Relaxed structures from a DFT study of Pd at the coincidence interface of Cu(111) with Ta-terminated trigonal Ta2N(0001)

They can include metastable forms and reference structures, such as a clean host or a free molecule. Learned potentials proposed many of the starting structures, and made any amorphous part.

A periodic cell (Cu90N18PdTa36), relaxed in r2SCAN with the first 31 atoms held:
145
Lattice="8.849 2.1896 0 -6.3207 6.5687 0 0 0 24.4581" pbc="T T T"
N 0.414 4.614 19.546
N 3.371 5.349 19.546
N 1.256 7.543 19.546
N -0.437 1.718 19.59
N 2.528 2.434 19.555
N 5.494 3.158 19.59
N -2.545 3.871 19.59
N -4.647 6.081 19.555
N -1.689 6.802 19.555
Ta 1.271 1.219 20.847
Ta 4.208 1.929 20.847
Ta -2.966 5.6 20.847
Ta 7.206 2.64 20.903
Ta -0.844 3.46 20.903
Ta 2.095 4.14 20.853
Ta 4.999 4.837 20.903
Ta 0.005 6.324 20.853
Ta 2.941 7.042 20.853
Cu 0.53 4.938 23.033
Cu 3.032 5.288 23.033
Cu -3.376 7.295 23.031
Cu 1.479 7.28 23.033
Cu 0.284 0.52 23.115
Cu 1.645 2.766 23.072
Cu 4.096 3.133 23.115
Cu -1.868 5.094 23.115
Cu -4.493 5.151 23.072
Cu -0.961 7.4 23.072
Cu -0.794 2.678 23.284
Cu 6.504 2.988 23.284
Cu 5.651 5.271 23.284
Cu 2.957 2.183 0.717
Cu 1.735 4.365 0.68
Cu 0.378 6.529 0.679
Cu -4.641 6.583 0.716
Cu -2.123 6.561 0.716
Cu 2.93 6.623 0.679
Cu 0.462 2.14 0.806
Cu 5.407 2.175 0.806
Cu 7.938 2.178 0.757
Cu -0.806 4.33 0.757
Cu -3.356 4.444 0.806
Cu 4.23 4.44 0.757
Cu 6.737 4.379 0.881
Cu 4.197 1.447 2.824
Cu -0.837 1.452 2.845
Cu 1.696 1.458 2.823
Cu 2.947 3.649 2.794
Cu 5.458 3.642 2.846
Cu -2.114 3.666 2.845
Cu 0.432 3.655 2.81
Cu -0.85 5.837 2.793
Cu 1.681 5.838 2.765
Cu -3.383 5.858 2.823
Cu 4.196 5.851 2.811
Cu 0.412 8.011 2.811
Cu 2.943 8.031 2.792
Cu 0.414 0.723 4.874
Cu 2.941 0.732 4.877
Cu -0.851 2.924 4.875
Cu 1.674 2.927 4.872
Cu 4.204 2.921 4.879
Cu 6.741 2.915 4.879
Cu -4.646 5.102 4.871
Cu -2.111 5.112 4.874
Cu 0.419 5.116 4.876
Cu 2.936 5.107 4.877
Cu 5.466 5.103 4.879
Cu -0.842 7.298 4.872
Cu 1.684 7.29 4.874
Cu 0.394 2.191 6.917
Cu 2.944 2.209 6.91
Cu 5.486 2.198 6.927
Cu 7.982 2.183 6.949
Cu -3.377 4.356 6.921
Cu -0.846 4.364 6.94
Cu 6.733 4.376 6.94
Cu -4.659 6.563 6.906
Cu -2.107 6.559 6.904
Cu 1.68 4.382 6.968
Cu 4.211 4.391 6.956
Cu 0.415 6.566 6.966
Cu 2.943 6.568 6.967
Cu 4.236 1.45 8.896
Cu 1.669 1.498 8.895
Cu -3.412 5.807 8.891
Cu -0.872 1.47 9.017
Cu -2.127 3.622 9.018
Cu 0.443 3.603 9.031
Cu 5.495 3.648 9.021
Cu 3.014 3.683 9.027
Cu -0.876 5.763 8.991
Cu 2.877 8.083 9.013
Cu 1.689 5.849 9.055
Cu 4.212 5.883 9.07
Cu 0.367 8.004 9.071
Cu -3.388 7.28 10.762
Cu 0.501 1.058 11.082
Cu 4.458 2.68 11.087
Cu 2.054 2.946 11.131
Cu -2.458 5 11.085
Cu -4.869 5.368 11.109
Cu -1.003 7.011 11.093
Cu 6.853 2.904 11.167
Cu -0.969 2.958 11.155
Pd 0.446 4.974 11.218
Cu 5.391 4.986 11.166
Cu 3.037 5.223 11.196
Cu 1.56 7.335 11.196
Ta 2.929 0.74 13.254
Ta 5.911 1.48 13.352
Ta 0.794 2.924 13.361
Ta 3.749 3.674 13.35
Ta 6.721 4.375 13.39
Ta -1.263 5.132 13.362
Ta 1.691 5.848 13.408
Ta 4.628 6.539 13.354
Ta 2.511 8.724 13.35
N 2.512 2.418 14.636
N -4.631 6.092 14.636
N -1.715 6.829 14.636
N -0.433 1.688 14.656
N 5.448 3.165 14.655
N -2.534 3.906 14.658
N 0.409 4.622 14.668
N 3.369 5.358 14.69
N 1.25 7.549 14.684
Ta 1.254 1.219 15.922
Ta 4.198 1.95 15.919
Ta 7.15 2.683 15.941
Ta -0.856 3.411 15.937
Ta 2.094 4.135 15.937
Ta 5.048 4.872 15.942
Ta -2.961 5.606 15.924
Ta -0.016 6.332 15.936
Ta 2.942 7.065 15.944
Ta 5.891 1.459 18.288
Ta 8.844 2.19 18.29
Ta 0.835 2.909 18.288
Ta 3.791 3.639 18.29
Ta 6.737 4.373 18.312
Ta -1.276 5.1 18.29
Ta 1.679 5.833 18.281
Ta 4.634 6.561 18.29
Ta -3.377 7.292 18.28

A periodic cell (Cu90N18PdTa36), relaxed in r2SCAN with the first 31 atoms held:
145
Lattice="8.849 2.1896 0 -6.3207 6.5687 0 0 0 24.4581" pbc="T T T"
N 0.414 4.614 19.546
N 3.371 5.349 19.546
N 1.256 7.543 19.546
N -0.437 1.718 19.59
N 2.528 2.434 19.555
N 5.494 3.158 19.59
N -2.545 3.871 19.59
N -4.647 6.081 19.555
N -1.689 6.802 19.555
Ta 1.271 1.219 20.847
Ta 4.208 1.929 20.847
Ta -2.966 5.6 20.847
Ta 7.206 2.64 20.903
Ta -0.844 3.46 20.903
Ta 2.095 4.14 20.853
Ta 4.999 4.837 20.903
Ta 0.005 6.324 20.853
Ta 2.941 7.042 20.853
Cu 0.53 4.938 23.033
Cu 3.032 5.288 23.033
Cu -3.376 7.295 23.031
Cu 1.479 7.28 23.033
Cu 0.284 0.52 23.115
Cu 1.645 2.766 23.072
Cu 4.096 3.133 23.115
Cu -1.868 5.094 23.115
Cu -4.493 5.151 23.072
Cu -0.961 7.4 23.072
Cu -0.794 2.678 23.284
Cu 6.504 2.988 23.284
Cu 5.651 5.271 23.284
Cu 2.958 2.187 0.717
Cu 1.736 4.371 0.68
Cu 0.379 6.534 0.68
Cu -4.641 6.587 0.717
Cu -2.123 6.566 0.716
Cu 2.93 6.628 0.679
Cu 0.463 2.145 0.807
Cu 5.407 2.179 0.807
Cu 7.938 2.184 0.76
Cu -0.804 4.335 0.756
Cu -3.355 4.448 0.804
Cu 4.231 4.445 0.757
Cu -2.111 2.195 0.881
Cu -0.836 1.461 2.847
Cu 1.697 1.466 2.825
Cu 4.198 1.454 2.825
Cu -2.11 3.675 2.843
Cu 0.434 3.665 2.811
Cu 2.949 3.658 2.792
Cu 5.46 3.65 2.844
Cu -0.849 5.846 2.793
Cu 1.682 5.849 2.767
Cu -3.383 5.864 2.823
Cu 4.197 5.861 2.809
Cu 0.413 8.019 2.814
Cu 2.942 8.04 2.796
Cu 0.415 0.736 4.877
Cu 2.941 0.74 4.878
Cu -0.848 2.938 4.878
Cu 1.677 2.939 4.872
Cu 4.206 2.931 4.874
Cu 6.742 2.927 4.88
Cu -4.648 5.113 4.875
Cu -2.109 5.125 4.875
Cu 0.419 5.13 4.877
Cu 2.938 5.121 4.873
Cu 5.473 5.117 4.871
Cu -0.84 7.308 4.878
Cu 1.684 7.303 4.884
Cu -2.111 2.202 6.939
Cu 0.398 2.21 6.922
Cu 2.947 2.218 6.904
Cu 5.487 2.212 6.928
Cu -3.374 4.373 6.917
Cu -0.844 4.382 6.945
Cu 4.225 4.412 6.929
Cu -4.663 6.579 6.913
Cu -2.105 6.573 6.911
Cu 7.981 2.201 6.956
Cu 1.678 4.402 6.96
Cu 0.416 6.579 6.984
Cu 2.939 6.579 6.978
Cu 1.671 1.516 8.902
Cu 4.238 1.466 8.903
Cu -3.415 5.821 8.889
Cu -0.862 1.502 9.017
Cu -2.127 3.634 9.014
Cu 0.443 3.648 9.047
Cu 3.039 3.72 8.953
Cu 5.501 3.661 9.021
Cu -0.878 5.77 9.016
Cu 2.868 8.093 9.018
Cu 1.675 5.853 9.09
Cu 4.218 5.903 9.068
Cu 0.362 8.021 9.083
Cu -3.364 7.269 10.766
Cu 0.474 1.038 11.075
Cu 4.546 2.638 11.111
Cu -2.476 4.999 11.089
Cu -4.876 5.395 11.119
Cu -0.976 6.944 11.13
Cu 6.897 2.942 11.169
Pd 2.051 3.011 11.155
Cu -0.913 3.052 11.159
Cu 0.444 5.032 11.184
Cu 5.4 4.983 11.159
Cu 3.036 5.324 11.202
Cu 1.53 7.331 11.2
Ta 2.933 0.725 13.261
Ta 5.916 1.481 13.36
Ta 0.781 2.926 13.367
Ta 3.763 3.683 13.351
Ta 6.723 4.385 13.384
Ta -1.25 5.122 13.352
Ta 1.671 5.837 13.39
Ta 4.626 6.537 13.354
Ta 2.505 8.717 13.356
N 2.514 2.418 14.62
N -4.632 6.087 14.635
N -1.711 6.825 14.632
N -0.438 1.686 14.661
N 5.453 3.168 14.655
N -2.533 3.906 14.658
N 0.407 4.617 14.683
N 3.36 5.357 14.685
N 1.25 7.541 14.684
Ta 1.256 1.218 15.919
Ta 4.197 1.949 15.916
Ta 7.148 2.683 15.942
Ta -0.859 3.408 15.946
Ta 2.095 4.131 15.937
Ta 5.047 4.869 15.942
Ta -2.96 5.605 15.922
Ta -0.018 6.331 15.937
Ta 2.941 7.062 15.94
Ta 5.891 1.458 18.288
Ta 8.844 2.189 18.29
Ta 0.834 2.909 18.288
Ta 3.792 3.64 18.29
Ta 6.736 4.372 18.314
Ta -1.276 5.099 18.29
Ta 1.679 5.833 18.28
Ta 4.634 6.561 18.288
Ta -3.376 7.292 18.28

A periodic cell (Cu90N18PdTa36), relaxed in r2SCAN with the first 31 atoms held:
145
Lattice="8.849 2.1896 0 -6.3207 6.5687 0 0 0 24.4581" pbc="T T T"
N 0.414 4.614 19.546
N 3.371 5.349 19.546
N 1.256 7.543 19.546
N -0.437 1.718 19.59
N 2.528 2.434 19.555
N 5.494 3.158 19.59
N -2.545 3.871 19.59
N -4.647 6.081 19.555
N -1.689 6.802 19.555
Ta 1.271 1.219 20.847
Ta 4.208 1.929 20.847
Ta -2.966 5.6 20.847
Ta 7.206 2.64 20.903
Ta -0.844 3.46 20.903
Ta 2.095 4.14 20.853
Ta 4.999 4.837 20.903
Ta 0.005 6.324 20.853
Ta 2.941 7.042 20.853
Cu 0.53 4.938 23.033
Cu 3.032 5.288 23.033
Cu -3.376 7.295 23.031
Cu 1.479 7.28 23.033
Cu 0.284 0.52 23.115
Cu 1.645 2.766 23.072
Cu 4.096 3.133 23.115
Cu -1.868 5.094 23.115
Cu -4.493 5.151 23.072
Cu -0.961 7.4 23.072
Cu -0.794 2.678 23.284
Cu 6.504 2.988 23.284
Cu 5.651 5.271 23.284
Cu 2.956 2.183 0.716
Cu 1.735 4.364 0.679
Cu 0.378 6.528 0.679
Cu -4.64 6.582 0.716
Cu -2.124 6.561 0.716
Cu 2.93 6.622 0.679
Cu 0.461 2.139 0.807
Cu 5.406 2.175 0.806
Cu 7.938 2.178 0.758
Cu -0.806 4.329 0.758
Cu -3.355 4.443 0.805
Cu 4.23 4.439 0.757
Cu 6.737 4.379 0.883
Cu 4.196 1.449 2.823
Cu -0.838 1.452 2.849
Cu 1.694 1.455 2.824
Cu 2.946 3.648 2.792
Cu 5.458 3.642 2.848
Cu -2.113 3.664 2.849
Cu 0.431 3.654 2.811
Cu -0.851 5.837 2.792
Cu 1.68 5.838 2.765
Cu -3.381 5.855 2.824
Cu 4.197 5.851 2.81
Cu 0.411 8.012 2.81
Cu 2.943 8.031 2.792
Cu 0.412 0.721 4.878
Cu 2.942 0.729 4.875
Cu -0.851 2.923 4.883
Cu 1.673 2.921 4.871
Cu 4.201 2.923 4.879
Cu 6.74 2.915 4.882
Cu -4.643 5.102 4.869
Cu -2.107 5.109 4.878
Cu 0.416 5.113 4.873
Cu 2.936 5.106 4.872
Cu 5.466 5.103 4.882
Cu -0.847 7.3 4.87
Cu 1.681 7.292 4.871
Cu 0.392 2.187 6.928
Cu 2.949 2.2 6.908
Cu 5.48 2.204 6.928
Cu -3.371 4.357 6.927
Cu 1.679 4.359 6.947
Cu 6.733 4.375 6.946
Cu -4.659 6.567 6.907
Cu -2.11 6.551 6.908
Cu 0.394 6.573 6.947
Cu 2.954 6.578 6.947
Cu 7.977 2.182 6.957
Cu -0.838 4.36 6.958
Cu 4.211 4.396 6.958
Cu 4.245 1.431 8.901
Cu 1.678 1.505 8.903
Cu -3.425 5.814 8.902
Cu -0.87 1.485 9.03
Cu -2.134 3.617 9.029
Cu 3.049 3.64 9.024
Cu 5.5 3.647 9.03
Cu -0.915 5.743 9.025
Cu 2.889 8.126 9.023
Cu 0.433 3.588 9.089
Pd 1.674 5.838 9.08
Cu 4.242 5.885 9.089
Cu 0.35 8.037 9.09
Cu 2.943 0.728 10.77
Cu 0.514 1.126 11.106
Cu 4.495 2.633 11.106
Cu 2.065 3.002 11.139
Cu -2.512 4.997 11.104
Cu -4.913 5.406 11.136
Cu -0.973 6.919 11.137
Cu 6.892 2.931 11.18
Cu -0.944 3.052 11.179
Cu 0.476 4.96 11.232
Cu 5.393 4.964 11.176
Cu 3.032 5.243 11.231
Cu 1.515 7.317 11.232
Ta 2.934 0.734 13.258
Ta 5.91 1.484 13.362
Ta 0.797 2.935 13.361
Ta 3.754 3.674 13.352
Ta 6.727 4.383 13.395
Ta -1.248 5.122 13.353
Ta 1.672 5.841 13.4
Ta 4.627 6.538 13.36
Ta 2.507 8.729 13.355
N 2.514 2.419 14.632
N -4.632 6.092 14.632
N -1.712 6.827 14.632
N -0.43 1.693 14.657
N 5.451 3.171 14.657
N -2.531 3.909 14.658
N 0.408 4.623 14.684
N 3.361 5.358 14.684
N 1.248 7.547 14.683
Ta 1.255 1.22 15.919
Ta 4.198 1.951 15.919
Ta 7.15 2.684 15.941
Ta -0.856 3.411 15.94
Ta 2.096 4.136 15.938
Ta 5.047 4.872 15.941
Ta -2.961 5.607 15.919
Ta -0.017 6.334 15.938
Ta 2.942 7.066 15.939
Ta 5.891 1.459 18.288
Ta 8.844 2.19 18.29
Ta 0.834 2.909 18.287
Ta 3.791 3.64 18.29
Ta 6.736 4.373 18.312
Ta -1.276 5.1 18.29
Ta 1.679 5.833 18.28
Ta 4.635 6.562 18.288
Ta -3.376 7.293 18.28

A periodic cell (Cu90N18PdTa36), relaxed in r2SCAN with the first 31 atoms held:
145
Lattice="8.849 2.1896 0 -6.3207 6.5687 0 0 0 24.4581" pbc="T T T"
N 0.414 4.614 19.546
N 3.371 5.349 19.546
N 1.256 7.543 19.546
N -0.437 1.718 19.59
N 2.528 2.434 19.555
N 5.494 3.158 19.59
N -2.545 3.871 19.59
N -4.647 6.081 19.555
N -1.689 6.802 19.555
Ta 1.271 1.219 20.847
Ta 4.208 1.929 20.847
Ta -2.966 5.6 20.847
Ta 7.206 2.64 20.903
Ta -0.844 3.46 20.903
Ta 2.095 4.14 20.853
Ta 4.999 4.837 20.903
Ta 0.005 6.324 20.853
Ta 2.941 7.042 20.853
Cu 0.53 4.938 23.033
Cu 3.032 5.288 23.033
Cu -3.376 7.295 23.031
Cu 1.479 7.28 23.033
Cu 0.284 0.52 23.115
Cu 1.645 2.766 23.072
Cu 4.096 3.133 23.115
Cu -1.868 5.094 23.115
Cu -4.493 5.151 23.072
Cu -0.961 7.4 23.072
Cu -0.794 2.678 23.284
Cu 6.504 2.988 23.284
Cu 5.651 5.271 23.284
Cu 2.961 2.188 0.718
Cu 1.74 4.371 0.679
Cu 0.382 6.534 0.682
Cu -4.637 6.588 0.716
Cu -2.119 6.566 0.717
Cu 2.935 6.628 0.68
Cu 0.467 2.146 0.807
Cu 5.412 2.179 0.808
Cu 7.943 2.184 0.76
Cu -0.8 4.336 0.756
Cu -3.351 4.449 0.804
Cu 4.234 4.445 0.757
Cu -2.108 2.194 0.88
Cu -0.828 1.462 2.846
Cu 1.704 1.468 2.824
Cu 4.205 1.456 2.824
Cu -2.103 3.675 2.843
Cu 0.441 3.666 2.811
Cu 2.956 3.66 2.794
Cu 5.468 3.651 2.844
Cu -0.842 5.846 2.796
Cu 1.69 5.849 2.767
Cu -3.376 5.865 2.823
Cu 4.205 5.862 2.812
Cu 0.422 8.02 2.815
Cu 2.951 8.041 2.796
Cu 0.426 0.739 4.877
Cu 2.953 0.742 4.875
Cu -0.836 2.939 4.876
Cu 1.688 2.943 4.872
Cu 4.217 2.934 4.875
Cu 6.754 2.929 4.879
Cu -4.636 5.115 4.877
Cu -2.1 5.122 4.873
Cu 0.432 5.132 4.878
Cu 2.948 5.123 4.881
Cu 5.48 5.117 4.875
Cu -0.829 7.31 4.876
Cu 1.696 7.304 4.884
Cu -2.094 2.209 6.936
Cu 0.416 2.216 6.92
Cu 2.962 2.223 6.902
Cu 5.503 2.218 6.924
Cu -3.364 4.371 6.923
Cu -0.824 4.385 6.942
Cu 4.229 4.411 6.946
Cu -4.648 6.583 6.91
Cu -2.092 6.564 6.901
Cu 7.997 2.206 6.957
Cu 1.697 4.403 6.975
Cu 0.431 6.585 6.98
Cu 2.953 6.588 6.984
Cu 4.26 1.444 8.872
Cu 1.693 1.525 8.897
Cu -3.408 5.827 8.893
Cu -0.833 1.512 9.018
Cu -2.101 3.656 9.012
Cu 3.044 3.696 9.008
Cu 5.537 3.688 8.998
Cu -0.849 5.774 9.009
Cu 2.886 8.108 9.028
Cu 0.468 3.646 9.059
Cu 1.696 5.856 9.091
Cu 4.225 5.902 9.074
Cu 0.386 8.031 9.085
Cu 2.968 0.746 10.762
Cu 0.557 1.103 11.103
Pd 4.532 2.704 11.139
Cu 1.991 3.033 11.1
Cu -2.451 5.048 11.081
Cu 5.457 5.074 11.148
Cu -4.857 5.406 11.121
Cu -0.925 6.917 11.13
Cu 7.006 2.948 11.175
Cu -0.888 3.068 11.168
Cu 0.5 4.997 11.19
Cu 3.053 5.247 11.202
Cu 1.566 7.302 11.196
Ta -1.244 5.114 13.347
Ta -3.402 7.281 13.263
Ta 5.919 1.468 13.364
Ta 0.791 2.93 13.363
Ta 3.727 3.678 13.364
Ta 6.714 4.374 13.38
Ta 1.672 5.836 13.395
Ta 4.623 6.534 13.355
Ta 2.508 8.723 13.352
N 2.508 2.415 14.634
N 5.444 3.167 14.646
N -4.637 6.082 14.637
N -1.711 6.82 14.629
N -0.438 1.689 14.651
N -2.533 3.904 14.653
N 0.406 4.621 14.685
N 3.357 5.361 14.694
N 1.25 7.54 14.685
Ta 1.253 1.218 15.917
Ta 4.196 1.949 15.915
Ta 7.147 2.682 15.937
Ta -0.86 3.405 15.939
Ta 2.09 4.133 15.945
Ta 5.046 4.869 15.94
Ta -2.961 5.606 15.917
Ta -0.021 6.33 15.94
Ta 2.939 7.065 15.942
Ta 5.891 1.459 18.288
Ta 8.844 2.19 18.289
Ta 0.834 2.908 18.288
Ta 3.792 3.639 18.29
Ta 6.737 4.373 18.313
Ta -1.276 5.1 18.289
Ta 1.679 5.833 18.283
Ta 4.635 6.562 18.288
Ta -3.377 7.292 18.278

A periodic cell (Cu90N18PdTa36), relaxed in r2SCAN with the first 31 atoms held:
145
Lattice="8.849 2.1896 0 -6.3207 6.5687 0 0 0 24.4581" pbc="T T T"
N 0.414 4.614 19.546
N 3.371 5.349 19.546
N 1.256 7.543 19.546
N -0.437 1.718 19.59
N 2.528 2.434 19.555
N 5.494 3.158 19.59
N -2.545 3.871 19.59
N -4.647 6.081 19.555
N -1.689 6.802 19.555
Ta 1.271 1.219 20.847
Ta 4.208 1.929 20.847
Ta -2.966 5.6 20.847
Ta 7.206 2.64 20.903
Ta -0.844 3.46 20.903
Ta 2.095 4.14 20.853
Ta 4.999 4.837 20.903
Ta 0.005 6.324 20.853
Ta 2.941 7.042 20.853
Cu 0.53 4.938 23.033
Cu 3.032 5.288 23.033
Cu -3.376 7.295 23.031
Cu 1.479 7.28 23.033
Cu 0.284 0.52 23.115
Cu 1.645 2.766 23.072
Cu 4.096 3.133 23.115
Cu -1.868 5.094 23.115
Cu -4.493 5.151 23.072
Cu -0.961 7.4 23.072
Cu -0.794 2.678 23.284
Cu 6.504 2.988 23.284
Cu 5.651 5.271 23.284
Cu 2.959 2.177 0.717
Cu 1.736 4.359 0.679
Cu 0.379 6.524 0.681
Cu -4.641 6.577 0.717
Cu -2.123 6.556 0.717
Cu 2.931 6.617 0.68
Cu 0.463 2.134 0.805
Cu 5.408 2.17 0.808
Cu 7.938 2.172 0.757
Cu -0.805 4.325 0.757
Cu -3.355 4.439 0.807
Cu 4.231 4.434 0.757
Cu 6.737 4.374 0.881
Cu -0.836 1.442 2.844
Cu 1.698 1.448 2.821
Cu 4.2 1.437 2.827
Cu 0.434 3.646 2.811
Cu 2.95 3.64 2.793
Cu 5.46 3.633 2.847
Cu -2.111 3.657 2.845
Cu -3.382 5.848 2.824
Cu -0.849 5.828 2.795
Cu 1.683 5.829 2.766
Cu 4.199 5.841 2.811
Cu 0.414 8.002 2.815
Cu 2.942 8.02 2.793
Cu 0.415 0.707 4.868
Cu -0.849 2.911 4.874
Cu 1.679 2.914 4.87
Cu 4.206 2.908 4.881
Cu 6.743 2.902 4.881
Cu -4.646 5.085 4.869
Cu -2.111 5.1 4.876
Cu 0.42 5.104 4.877
Cu 2.942 5.094 4.875
Cu 5.472 5.09 4.88
Cu -3.379 7.288 4.878
Cu -0.839 7.283 4.88
Cu 1.684 7.273 4.88
Cu 0.4 2.159 6.901
Cu 2.948 2.194 6.913
Cu 5.487 2.183 6.931
Cu 7.979 2.16 6.949
Cu -3.379 4.338 6.923
Cu -0.852 4.353 6.936
Cu 6.741 4.359 6.946
Cu -4.66 6.535 6.898
Cu -2.111 6.543 6.91
Cu 1.697 4.377 6.952
Cu 4.222 4.376 6.956
Cu 0.412 6.546 6.986
Cu 2.94 6.549 6.976
Cu 1.697 1.422 8.886
Cu 4.245 1.424 8.903
Cu -3.424 5.786 8.901
Cu -0.89 1.423 9.022
Cu -2.163 3.602 9.03
Cu 5.498 3.626 9.03
Cu 3.059 3.66 9.034
Cu -0.901 5.759 9.019
Cu 2.864 8.061 9.018
Pd 0.457 3.582 9.094
Cu 1.685 5.851 9.098
Cu 4.204 5.872 9.086
Cu 0.357 7.989 9.091
Cu -3.366 7.276 10.772
Cu 0.52 1.143 11.093
Cu 4.517 2.615 11.114
Cu -2.519 4.981 11.109
Cu -4.918 5.413 11.133
Cu -0.972 6.901 11.143
Cu 6.907 2.922 11.185
Cu 2.109 2.984 11.162
Cu -0.971 3.051 11.21
Cu 5.37 4.947 11.176
Cu 0.495 4.961 11.249
Cu 3.01 5.253 11.207
Cu 1.515 7.3 11.207
Ta 2.933 0.741 13.259
Ta 2.509 8.734 13.345
Ta 5.912 1.485 13.361
Ta 0.798 2.941 13.355
Ta 3.75 3.679 13.35
Ta 6.72 4.384 13.4
Ta -1.248 5.128 13.357
Ta 1.673 5.849 13.409
Ta 4.624 6.542 13.354
N 2.512 2.424 14.633
N -4.634 6.095 14.63
N -1.713 6.831 14.634
N -0.428 1.695 14.652
N 5.447 3.168 14.658
N -2.534 3.914 14.656
N 0.409 4.626 14.686
N 3.362 5.361 14.684
N 1.25 7.555 14.684
Ta 1.253 1.223 15.919
Ta 4.197 1.953 15.92
Ta 7.15 2.687 15.941
Ta -0.857 3.413 15.939
Ta 2.096 4.138 15.939
Ta 5.047 4.875 15.939
Ta -2.962 5.609 15.919
Ta -0.018 6.337 15.94
Ta 2.942 7.069 15.94
Ta 5.891 1.46 18.288
Ta 8.844 2.191 18.29
Ta 0.834 2.91 18.287
Ta 3.791 3.641 18.29
Ta 6.736 4.374 18.311
Ta -1.276 5.101 18.289
Ta 1.679 5.834 18.28
Ta 4.634 6.563 18.288
Ta -3.377 7.293 18.28

A periodic cell (Cu90N18PdTa36), relaxed in r2SCAN with the first 31 atoms held:
145
Lattice="8.849 2.1896 0 -6.3207 6.5687 0 0 0 24.4581" pbc="T T T"
N 0.414 4.614 19.546
N 3.371 5.349 19.546
N 1.256 7.543 19.546
N -0.437 1.718 19.59
N 2.528 2.434 19.555
N 5.494 3.158 19.59
N -2.545 3.871 19.59
N -4.647 6.081 19.555
N -1.689 6.802 19.555
Ta 1.271 1.219 20.847
Ta 4.208 1.929 20.847
Ta -2.966 5.6 20.847
Ta 7.206 2.64 20.903
Ta -0.844 3.46 20.903
Ta 2.095 4.14 20.853
Ta 4.999 4.837 20.903
Ta 0.005 6.324 20.853
Ta 2.941 7.042 20.853
Cu 0.53 4.938 23.033
Cu 3.032 5.288 23.033
Cu -3.376 7.295 23.031
Cu 1.479 7.28 23.033
Cu 0.284 0.52 23.115
Cu 1.645 2.766 23.072
Cu 4.096 3.133 23.115
Cu -1.868 5.094 23.115
Cu -4.493 5.151 23.072
Cu -0.961 7.4 23.072
Cu -0.794 2.678 23.284
Cu 6.504 2.988 23.284
Cu 5.651 5.271 23.284
Cu 2.953 2.177 0.716
Cu 1.731 4.357 0.681
Cu 0.373 6.52 0.678
Cu -4.646 6.575 0.718
Cu -2.128 6.553 0.716
Cu 2.925 6.615 0.681
Cu 0.457 2.132 0.807
Cu 5.403 2.168 0.805
Cu 7.935 2.17 0.757
Cu -0.811 4.322 0.757
Cu -3.362 4.435 0.808
Cu 4.225 4.433 0.759
Cu 6.732 4.371 0.88
Cu -0.846 1.437 2.844
Cu 1.687 1.448 2.824
Cu 4.189 1.435 2.822
Cu 0.424 3.642 2.812
Cu 2.939 3.637 2.798
Cu 5.451 3.63 2.846
Cu -2.122 3.652 2.844
Cu -3.391 5.845 2.823
Cu -0.858 5.823 2.793
Cu 1.673 5.825 2.768
Cu 4.186 5.838 2.815
Cu 0.405 7.997 2.809
Cu 2.935 8.018 2.795
Cu 0.403 0.708 4.873
Cu -0.862 2.899 4.872
Cu 1.662 2.913 4.88
Cu 4.193 2.904 4.88
Cu 6.728 2.893 4.877
Cu -4.657 5.084 4.875
Cu -2.124 5.092 4.87
Cu 0.409 5.097 4.877
Cu 2.924 5.089 4.887
Cu 5.456 5.085 4.88
Cu -3.392 7.285 4.875
Cu -0.853 7.278 4.87
Cu 1.674 7.272 4.878
Cu 0.384 2.171 6.929
Cu 2.929 2.192 6.909
Cu 5.469 2.17 6.927
Cu 7.968 2.166 6.949
Cu -3.389 4.332 6.924
Cu -0.859 4.315 6.917
Cu 6.716 4.343 6.939
Cu -4.679 6.544 6.903
Cu -2.134 6.538 6.894
Cu 1.661 4.364 6.99
Cu 4.2 4.371 6.959
Cu 0.412 6.549 6.96
Cu 2.931 6.547 6.981
Cu 4.212 1.443 8.898
Cu 1.669 1.466 8.903
Cu -3.482 5.779 8.895
Cu -0.877 1.459 9.027
Cu -2.182 3.551 9.025
Cu 5.478 3.609 9.028
Cu 3.016 3.658 9.028
Cu 2.846 8.069 9.021
Cu 0.47 3.554 9.099
Pd -0.895 5.71 9.051
Cu 1.695 5.819 9.097
Cu 4.19 5.858 9.086
Cu 0.36 8.01 9.084
Cu -3.377 7.25 10.767
Cu 0.512 1.128 11.102
Cu 4.505 2.596 11.114
Cu 2.094 2.966 11.145
Cu -2.549 4.956 11.116
Cu -4.944 5.398 11.134
Cu 6.905 2.919 11.183
Cu -0.953 3.058 11.168
Cu 0.517 4.935 11.224
Cu 5.373 4.921 11.174
Cu 3.015 5.238 11.209
Cu -0.987 6.888 11.227
Cu 1.494 7.286 11.203
Ta 2.938 0.745 13.26
Ta 3.752 3.679 13.348
Ta -1.243 5.122 13.348
Ta 2.509 8.727 13.348
Ta 5.916 1.495 13.383
Ta 0.801 2.939 13.355
Ta 6.73 4.389 13.391
Ta 1.677 5.844 13.403
Ta 4.63 6.54 13.352
N 2.515 2.425 14.634
N -4.63 6.095 14.628
N -1.712 6.827 14.634
N -0.426 1.695 14.652
N 5.45 3.182 14.659
N -2.53 3.913 14.655
N 0.411 4.626 14.683
N 3.365 5.36 14.683
N 1.256 7.55 14.685
Ta 1.256 1.222 15.918
Ta 4.2 1.955 15.921
Ta 7.153 2.688 15.94
Ta -0.855 3.414 15.939
Ta 2.098 4.138 15.939
Ta 5.05 4.876 15.94
Ta -2.959 5.611 15.918
Ta -0.015 6.336 15.938
Ta 2.944 7.069 15.938
Ta 5.892 1.46 18.287
Ta 8.845 2.191 18.29
Ta 0.835 2.91 18.287
Ta 3.791 3.64 18.29
Ta 6.737 4.374 18.312
Ta -1.275 5.1 18.289
Ta 1.68 5.834 18.28
Ta 4.635 6.563 18.289
Ta -3.376 7.293 18.28
